Relaxed structures: BaLaF5

In BaLaF5, a fraction x of the Ba atoms was replaced by Sr. Every composition used one cell of 14 atoms with 2 of these sites, and the atoms and the lattice relaxed.

BaLaF5 (C2/c), relaxed in BEEF-vdW (VASP):
{"group": "C2/c", "cell": {"a": 4.608, "b": 17.017, "c": 6.248, "beta": 93.13}, "sites": [["Ba", "4e", 0, 0.1774, 0.75], ["F", "4e", 0, 0.1235, 0.25], ["F", "8f", 0.0086, 0.3112, 0.5035], ["F", "8f", 0.2305, 0.4605, 0.1011], ["La", "4e", 0, 0.4248, 0.75]]}

BaLaF5 (C2/c), relaxed in r2SCAN+SOC (our DFT code):
{"group": "C2/c", "cell": {"a": 4.531, "b": 16.769, "c": 6.096, "beta": 92.69}, "sites": [["Ba", "4e", 0, 0.1775, 0.75], ["F", "4e", 0, 0.1266, 0.25], ["F", "8f", 0.0091, 0.3107, 0.5009], ["F", "8f", 0.2341, 0.4603, 0.102], ["La", "4e", 0, 0.4241, 0.75]]}

BaLaF5 (C2/c), relaxed in HISS+SOC (our DFT code):
{"group": "C2/c", "cell": {"a": 4.526, "b": 16.785, "c": 6.128, "beta": 93.0}, "sites": [["Ba", "4e", 0, 0.1777, 0.75], ["F", "4e", 0, 0.1242, 0.25], ["F", "8f", 0.0089, 0.3109, 0.503], ["F", "8f", 0.2302, 0.4597, 0.102], ["La", "4e", 0, 0.4245, 0.75]]}

BaSrLa2F10 (C2), relaxed in PBEsol (our DFT code):
{"group": "C2", "cell": {"a": 4.428, "b": 16.396, "c": 5.99, "beta": 92.99}, "sites": [["Ba", "2a", 0, 0.8192, 0], ["F", "2a", 0, 0.1321, 0], ["F", "2b", 0, 0.8733, 0.5], ["F", "4c", 0.0066, 0.3054, 0.2585], ["F", "4c", 0.0091, 0.689, 0.7364], ["F", "4c", 0.2326, 0.4591, 0.8561], ["F", "4c", 0.2445, 0.5431, 0.3562], ["La", "2a", 0, 0.5779, 0], ["La", "2b", 0, 0.425, 0.5], ["Sr", "2b", 0, 0.1793, 0.5]]}

BaSrLa2F10 (C2), relaxed in BEEF-vdW (VASP):
{"group": "C2", "cell": {"a": 4.546, "b": 16.786, "c": 6.171, "beta": 93.33}, "sites": [["Ba", "2a", 0, 0.8198, 0], ["F", "2a", 0, 0.1289, 0], ["F", "2b", 0, 0.8761, 0.5], ["F", "4c", 0.0061, 0.3062, 0.2601], ["F", "4c", 0.0077, 0.6885, 0.7402], ["F", "4c", 0.2292, 0.4596, 0.8544], ["F", "4c", 0.2408, 0.5423, 0.3548], ["La", "2a", 0, 0.5772, 0], ["La", "2b", 0, 0.4254, 0.5], ["Sr", "2b", 0, 0.1791, 0.5]]}

BaSrLa2F10 (C2), relaxed in r2SCAN+SOC (our DFT code):
{"group": "C2", "cell": {"a": 4.452, "b": 16.505, "c": 6.021, "beta": 92.68}, "sites": [["Ba", "2a", 0, 0.8191, 0], ["F", "2a", 0, 0.1337, 0], ["F", "2b", 0, 0.8724, 0.5], ["F", "4c", 0.0063, 0.3053, 0.2586], ["F", "4c", 0.0101, 0.6886, 0.7346], ["F", "4c", 0.2337, 0.4595, 0.8557], ["F", "4c", 0.2466, 0.5429, 0.3556], ["La", "2a", 0, 0.5783, 0], ["La", "2b", 0, 0.4248, 0.5], ["Sr", "2b", 0, 0.179, 0.5]]}

BaSrLa2F10 (C2), relaxed in HISS+SOC (our DFT code):
{"group": "C2", "cell": {"a": 4.456, "b": 16.523, "c": 6.054, "beta": 93.12}, "sites": [["Ba", "2a", 0, 0.8193, 0], ["F", "2a", 0, 0.1306, 0], ["F", "2b", 0, 0.8747, 0.5], ["F", "4c", 0.0064, 0.3057, 0.2601], ["F", "4c", 0.0082, 0.6887, 0.7379], ["F", "4c", 0.2297, 0.459, 0.8555], ["F", "4c", 0.2421, 0.5432, 0.3556], ["La", "2a", 0, 0.5778, 0], ["La", "2b", 0, 0.4251, 0.5], ["Sr", "2b", 0, 0.1794, 0.5]]}

BaSrLa2F10 (C2), relaxed in HSE06 (our DFT code):
{"group": "C2", "cell": {"a": 4.469, "b": 16.558, "c": 6.079, "beta": 93.29}, "sites": [["Ba", "2a", 0, 0.8193, 0], ["F", "2a", 0, 0.1297, 0], ["F", "2b", 0, 0.8756, 0.5], ["F", "4c", 0.0062, 0.3058, 0.2607], ["F", "4c", 0.0077, 0.6886, 0.7391], ["F", "4c", 0.2288, 0.4591, 0.855], ["F", "4c", 0.2411, 0.543, 0.3553], ["La", "2a", 0, 0.5774, 0], ["La", "2b", 0, 0.4254, 0.5], ["Sr", "2b", 0, 0.1794, 0.5]]}

SrLaF5 (C2/c), unstable to distortion according to a learned potential, relaxed in BEEF-vdW (VASP):
{"group": "C2/c", "cell": {"a": 4.504, "b": 16.585, "c": 6.061, "beta": 93.71}, "sites": [["F", "4e", 0, 0.1286, 0.25], ["F", "8f", 0.0037, 0.3064, 0.497], ["F", "8f", 0.2386, 0.4565, 0.1099], ["La", "4e", 0, 0.4232, 0.75], ["Sr", "4e", 0, 0.1814, 0.75]]}

SrLaF5 (C2/c), unstable to distortion according to a learned potential, relaxed in r2SCAN+SOC (our DFT code):
{"group": "C2/c", "cell": {"a": 4.398, "b": 16.306, "c": 5.892, "beta": 92.73}, "sites": [["F", "4e", 0, 0.1336, 0.25], ["F", "8f", 0.006, 0.306, 0.4923], ["F", "8f", 0.2448, 0.4559, 0.1117], ["La", "4e", 0, 0.4224, 0.75], ["Sr", "4e", 0, 0.182, 0.75]]}

SrLaF5 (C2/c), unstable to distortion according to a learned potential, relaxed in HISS+SOC (our DFT code):
{"group": "C2/c", "cell": {"a": 4.406, "b": 16.31, "c": 5.938, "beta": 93.36}, "sites": [["F", "4e", 0, 0.1307, 0.25], ["F", "8f", 0.0043, 0.3061, 0.4951], ["F", "8f", 0.2406, 0.4557, 0.1113], ["La", "4e", 0, 0.4228, 0.75], ["Sr", "4e", 0, 0.182, 0.75]]}
